Relaxed structures from a DFT study of vanadium (V, which isn't a vacancy) on Co's site in Co (Fm-3m)

They can include metastable forms and reference structures, such as a clean host or a free molecule. Learned potentials proposed many of the starting structures, and made any amorphous part.

A periodic cell (Co107V, net moment 179.5 μB), relaxed in RPBE:
108
Lattice="0 -10.6665 0 -10.6665 0 0 0 0 -10.6665" pbc="T T T"
Co -5.337 -10.665 -8.895
Co -7.125 -8.889 -8.895
Co -3.55 -8.889 -8.895
V -0.004 -8.889 -8.895
Co -8.878 -7.096 -8.895
Co -5.337 -7.113 -8.894
Co -1.797 -7.096 -8.895
Co -7.11 -5.329 -8.895
Co -3.564 -5.329 -8.894
Co -0.004 -5.343 -8.895
Co -8.895 -3.556 -8.894
Co -5.337 -3.556 -8.895
Co -1.78 -3.556 -8.894
Co -7.11 -1.783 -8.894
Co -3.564 -1.783 -8.895
Co -0.004 -1.768 -8.895
Co -8.877 -0.015 -8.895
Co -1.797 -0.015 -8.895
Co -8.878 -8.889 -7.102
Co -5.337 -8.889 -7.119
Co -1.797 -8.889 -7.102
Co -7.115 -7.11 -7.116
Co -3.56 -7.11 -7.116
Co -0.004 -7.096 -7.102
Co -8.892 -5.333 -7.115
Co -5.337 -5.333 -7.116
Co -1.783 -5.333 -7.116
Co -7.114 -3.556 -7.116
Co -3.56 -3.556 -7.116
Co -0.004 -3.556 -7.119
Co -8.891 -1.778 -7.116
Co -5.337 -1.779 -7.116
Co -1.783 -1.778 -7.115
Co -7.115 -0.001 -7.116
Co -3.56 -0.001 -7.116
Co -0.004 -0.015 -7.102
Co -7.11 -8.889 -5.334
Co -3.564 -8.889 -5.334
Co -0.004 -8.889 -5.349
Co -8.891 -7.11 -5.339
Co -5.337 -7.11 -5.338
Co -1.783 -7.11 -5.339
Co -7.114 -5.332 -5.338
Co -3.561 -5.332 -5.338
Co -0.004 -5.329 -5.334
Co -8.892 -3.556 -5.338
Co -5.337 -3.556 -5.339
Co -1.783 -3.556 -5.338
Co -7.114 -1.779 -5.338
Co -3.561 -1.779 -5.338
Co -0.004 -1.783 -5.334
Co -8.892 -0.001 -5.339
Co -5.337 -0.001 -5.338
Co -1.783 -0.001 -5.339
Co -0.004 -10.665 -3.561
Co -8.895 -8.889 -3.561
Co -5.337 -8.889 -3.561
Co -1.78 -8.889 -3.561
Co -7.114 -7.11 -3.561
Co -3.56 -7.11 -3.561
Co -0.004 -7.113 -3.561
Co -8.892 -5.333 -3.561
Co -5.337 -5.333 -3.561
Co -1.783 -5.333 -3.561
Co -7.114 -3.556 -3.561
Co -3.56 -3.556 -3.561
Co -0.004 -3.556 -3.561
Co -8.892 -1.779 -3.561
Co -5.337 -1.778 -3.561
Co -1.783 -1.779 -3.561
Co -7.114 -0.001 -3.561
Co -3.56 -0.001 -3.561
Co -7.11 -8.889 -1.788
Co -3.564 -8.889 -1.788
Co -0.004 -8.889 -1.774
Co -8.892 -7.11 -1.784
Co -5.337 -7.11 -1.784
Co -1.783 -7.11 -1.784
Co -7.114 -5.332 -1.785
Co -3.561 -5.332 -1.785
Co -0.004 -5.329 -1.788
Co -8.892 -3.556 -1.784
Co -5.337 -3.556 -1.784
Co -1.783 -3.556 -1.784
Co -7.114 -1.779 -1.785
Co -3.561 -1.779 -1.785
Co -0.004 -1.783 -1.788
Co -8.892 -0.001 -1.784
Co -5.337 -0.001 -1.784
Co -1.783 -0.001 -1.784
Co -8.878 -8.889 -0.021
Co -5.337 -8.889 -0.004
Co -1.797 -8.889 -0.021
Co -7.115 -7.11 -0.007
Co -3.56 -7.11 -0.007
Co -0.004 -7.096 -0.021
Co -8.891 -5.333 -0.007
Co -5.337 -5.333 -0.007
Co -1.783 -5.333 -0.007
Co -7.114 -3.556 -0.007
Co -3.56 -3.556 -0.007
Co -0.004 -3.556 -0.004
Co -8.892 -1.778 -0.007
Co -5.337 -1.779 -0.007
Co -1.783 -1.778 -0.007
Co -7.115 -0.001 -0.007
Co -3.56 -0.001 -0.007
Co -0.004 -0.015 -0.021

A periodic cell (Co107V, net moment 178.4 μB), relaxed in RPBE:
108
Lattice="0 -10.6665 0 -10.6665 0 0 0 0 -10.6665" pbc="T T T"
Co -5.333 -8.889 -10.664
Co 0 -3.555 -10.664
Co -5.333 -10.664 -8.889
Co -7.122 -8.889 -8.889
Co -3.545 -8.889 -8.889
V 0 -8.889 -8.889
Co -8.873 -7.096 -8.889
Co -5.333 -7.113 -8.889
Co -1.793 -7.096 -8.889
Co -7.106 -5.328 -8.889
Co -3.56 -5.328 -8.889
Co 0 -5.344 -8.889
Co -8.891 -3.555 -8.889
Co -5.333 -3.555 -8.889
Co -1.776 -3.555 -8.889
Co -7.106 -1.783 -8.889
Co -3.56 -1.783 -8.889
Co 0 -1.767 -8.889
Co -8.873 -0.015 -8.889
Co -1.793 -0.015 -8.889
Co -8.873 -8.889 -7.096
Co -5.333 -8.889 -7.113
Co -1.793 -8.889 -7.096
Co -7.111 -7.11 -7.11
Co -3.555 -7.11 -7.11
Co 0 -7.096 -7.096
Co -8.888 -5.333 -7.11
Co -5.333 -5.332 -7.11
Co -1.779 -5.333 -7.11
Co -7.11 -3.555 -7.11
Co -3.556 -3.555 -7.11
Co 0 -3.555 -7.113
Co -8.888 -1.778 -7.11
Co -5.333 -1.779 -7.11
Co -1.779 -1.778 -7.11
Co -7.111 -0.001 -7.11
Co -3.555 -0.001 -7.11
Co 0 -0.015 -7.096
Co -7.106 -8.889 -5.328
Co -3.56 -8.889 -5.328
Co 0 -8.889 -5.344
Co -8.888 -7.11 -5.333
Co -5.333 -7.11 -5.332
Co -1.779 -7.11 -5.333
Co -7.11 -5.332 -5.332
Co -3.556 -5.332 -5.332
Co 0 -5.328 -5.328
Co -8.888 -3.555 -5.332
Co -5.333 -3.555 -5.333
Co -1.778 -3.555 -5.332
Co -7.11 -1.779 -5.332
Co -3.556 -1.779 -5.332
Co 0 -1.783 -5.328
Co -8.888 -0.001 -5.333
Co -5.333 -0.001 -5.332
Co -1.779 -0.001 -5.333
Co 0 -10.664 -3.555
Co -8.891 -8.889 -3.555
Co -5.333 -8.889 -3.555
Co -1.776 -8.889 -3.555
Co -7.11 -7.11 -3.555
Co -3.556 -7.11 -3.555
Co 0 -7.113 -3.555
Co -8.888 -5.332 -3.555
Co -5.333 -5.333 -3.555
Co -1.778 -5.332 -3.555
Co -7.111 -3.555 -3.555
Co -3.556 -3.555 -3.555
Co 0 -3.555 -3.555
Co -8.888 -1.779 -3.555
Co -5.333 -1.778 -3.555
Co -1.778 -1.779 -3.555
Co -7.11 -0.001 -3.555
Co -3.556 -0.001 -3.555
Co -7.106 -8.889 -1.783
Co -3.56 -8.889 -1.783
Co 0 -8.889 -1.767
Co -8.888 -7.11 -1.778
Co -5.333 -7.11 -1.779
Co -1.779 -7.11 -1.778
Co -7.11 -5.332 -1.779
Co -3.556 -5.332 -1.779
Co 0 -5.328 -1.783
Co -8.888 -3.555 -1.779
Co -5.333 -3.555 -1.778
Co -1.778 -3.555 -1.779
Co -7.11 -1.779 -1.779
Co -3.556 -1.779 -1.779
Co 0 -1.783 -1.783
Co -8.888 -0.001 -1.778
Co -5.333 -0.001 -1.779
Co -1.779 -0.001 -1.778
Co -8.873 -8.889 -0.015
Co -1.793 -8.889 -0.015
Co -7.111 -7.11 -0.001
Co -3.555 -7.11 -0.001
Co 0 -7.096 -0.015
Co -8.888 -5.333 -0.001
Co -5.333 -5.332 -0.001
Co -1.779 -5.333 -0.001
Co -7.11 -3.555 -0.001
Co -3.556 -3.555 -0.001
Co -8.888 -1.778 -0.001
Co -5.333 -1.779 -0.001
Co -1.779 -1.778 -0.001
Co -7.111 -0.001 -0.001
Co -3.555 -0.001 -0.001
Co 0 -0.015 -0.015

A periodic cell (Co107V, net moment 168.6 μB), relaxed in PBEsol:
108
Lattice="0 -10.3999 0 -10.3999 0 0 0 0 -10.3999" pbc="T T T"
Co -5.2 -8.667 -10.398
Co 0 -3.467 -10.398
Co -5.2 -10.398 -8.667
Co -6.944 -8.667 -8.667
Co -3.456 -8.667 -8.667
V 0 -8.667 -8.667
Co -8.653 -6.92 -8.667
Co -5.2 -6.935 -8.667
Co -1.747 -6.92 -8.667
Co -6.929 -5.196 -8.667
Co -3.471 -5.196 -8.667
Co 0 -5.211 -8.667
Co -8.669 -3.467 -8.667
Co -5.2 -3.467 -8.667
Co -1.731 -3.467 -8.667
Co -6.929 -1.737 -8.667
Co -3.471 -1.737 -8.667
Co 0 -1.723 -8.667
Co -8.653 -0.013 -8.667
Co -1.747 -0.013 -8.667
Co -8.653 -8.667 -6.92
Co -5.2 -8.667 -6.935
Co -1.747 -8.667 -6.92
Co -6.933 -6.932 -6.932
Co -3.467 -6.932 -6.932
Co 0 -6.92 -6.92
Co -8.666 -5.2 -6.932
Co -5.2 -5.2 -6.933
Co -1.734 -5.2 -6.932
Co -6.933 -3.467 -6.933
Co -3.467 -3.467 -6.933
Co 0 -3.467 -6.935
Co -8.666 -1.733 -6.932
Co -5.2 -1.734 -6.933
Co -1.734 -1.733 -6.932
Co -6.933 -0.001 -6.932
Co -3.467 -0.001 -6.932
Co 0 -0.013 -6.92
Co -6.929 -8.667 -5.196
Co -3.471 -8.667 -5.196
Co 0 -8.667 -5.211
Co -8.666 -6.932 -5.2
Co -5.2 -6.933 -5.2
Co -1.734 -6.932 -5.2
Co -6.933 -5.199 -5.199
Co -3.467 -5.199 -5.199
Co 0 -5.196 -5.196
Co -8.666 -3.467 -5.2
Co -5.2 -3.467 -5.2
Co -1.734 -3.467 -5.2
Co -6.933 -1.734 -5.199
Co -3.467 -1.734 -5.199
Co 0 -1.737 -5.196
Co -8.666 -0.001 -5.2
Co -5.2 0 -5.2
Co -1.734 -0.001 -5.2
Co 0 -10.398 -3.467
Co -8.669 -8.667 -3.467
Co -5.2 -8.667 -3.467
Co -1.731 -8.667 -3.467
Co -6.933 -6.933 -3.467
Co -3.467 -6.933 -3.467
Co 0 -6.935 -3.467
Co -8.666 -5.2 -3.467
Co -5.2 -5.2 -3.467
Co -1.734 -5.2 -3.467
Co -6.933 -3.467 -3.467
Co -3.467 -3.467 -3.467
Co 0 -3.467 -3.467
Co -8.666 -1.734 -3.467
Co -5.2 -1.733 -3.467
Co -1.734 -1.734 -3.467
Co -6.933 0 -3.467
Co -3.467 0 -3.467
Co -6.929 -8.667 -1.737
Co -3.471 -8.667 -1.737
Co 0 -8.667 -1.723
Co -8.666 -6.932 -1.733
Co -5.2 -6.933 -1.734
Co -1.734 -6.932 -1.733
Co -6.933 -5.199 -1.734
Co -3.467 -5.199 -1.734
Co 0 -5.196 -1.737
Co -8.666 -3.467 -1.734
Co -5.2 -3.467 -1.733
Co -1.734 -3.467 -1.734
Co -6.933 -1.734 -1.734
Co -3.467 -1.734 -1.734
Co 0 -1.737 -1.737
Co -8.666 -0.001 -1.733
Co -5.2 0 -1.734
Co -1.734 -0.001 -1.733
Co -8.653 -8.667 -0.013
Co -1.747 -8.667 -0.013
Co -6.933 -6.932 -0.001
Co -3.467 -6.932 -0.001
Co 0 -6.92 -0.013
Co -8.666 -5.2 -0.001
Co -5.2 -5.2 0
Co -1.734 -5.2 -0.001
Co -6.933 -3.467 0
Co -3.467 -3.467 0
Co -8.666 -1.733 -0.001
Co -5.2 -1.734 0
Co -1.734 -1.733 -0.001
Co -6.933 -0.001 -0.001
Co -3.467 -0.001 -0.001
Co 0 -0.013 -0.013
